Crystal record: InV4NiSe8 (F-43m)

InV4NiSe8 was built from InCr4NiSe8 (F-43m; itself a constructed crystal) by replacing Cr by V.

How was it computed?
The geometry is from PBEsol (our DFT code, 420 eV cutoff) under symmetry constraints. Values from the machine-learned potential PET-OMat-S follow a separate relaxation.

Computing times, on virtual CPUs of a shared AMD EPYC server
Method | k-points | One run
PBEsol (our DFT code) | 5×5×5 | 1.7 min on 1 CPU
r2SCAN (our DFT code) | 5×5×5 | 98 s on 1 CPU
HSE06 (VASP) | 3×3×3 | not given
PET-OMat-S | n/a | under 1 s on 1 CPU
PBEsol+DMFT (w2dynamics) | 6×6×6 | not given
One run is the wall time to compute the 14-atom cell from scratch, at fixed geometry with those k-points, plus any analysis of its bands, orbitals and charges, which differs between methods. DMFT's k-points and times are for primitive cells, which can have fewer atoms, and one run covers its bands and all the iterations of its loop.

Bulk InV4NiSe8 was computed with parallel spins. At its relaxed geometry under PBEsol, the lower of two antiparallel starts ends about 20 meV per magnetic atom higher, and no other order was tried.

What does the calculation predict?
Property | Method and value
Formation energy (eV/atom) | PBEsol gives −0.633, PET-OMat-S gives −0.613
Spin moment per atom (μB) | PBEsol gives 0.36
Volume per atom (Å³) | PBEsol gives 19.69, PET-OMat-S gives 21.21
Bulk modulus (GPa) | PBEsol gives 96, PET-OMat-S gives 54

It has no band gap in PBEsol, and the states at the Fermi level are mainly V d. The hybrid HSE12 in our DFT code has no result, as its electronic state failed the program's own checks. The hybrid HSE06 in our DFT code has no result, as its electronic state failed the program's own checks. Dynamical mean-field theory (PBEsol+DMFT in w2dynamics; U = 8.5 eV and J = 0.93 eV on Ni d; U = 4.9 eV and J = 0.64 eV on V d; a static U of 3 eV on Se p) describes the paramagnet at 600 K. Such results depend on U and J, and some true Mott insulators stay metals. The paramagnet is a metal whose quasiparticles are damped, so its mass enhancement is rough. It has a mass enhancement of 2.8 and unscreened d moments of up to 1.2 μB.

What is known of its stability?
At 0 K, PBEsol finds no imaginary vibration at the zone centre, though r2SCAN in our DFT code finds it unstable, with imaginary vibration at the zone centre (down to 108i cm⁻¹).

Where are the atoms?
The crystal is cubic, F-43m (No. 216), with a = 10.332 Å. Its sites are V 16e (0.1438, 0.1438, 0.6438); Ni 4a (0, 0, 0); Se 16e (0.1073, 0.1073, 0.3927), 16e (0.1239, 0.1239, 0.8761); In 4c (1/4, 1/4, 1/4).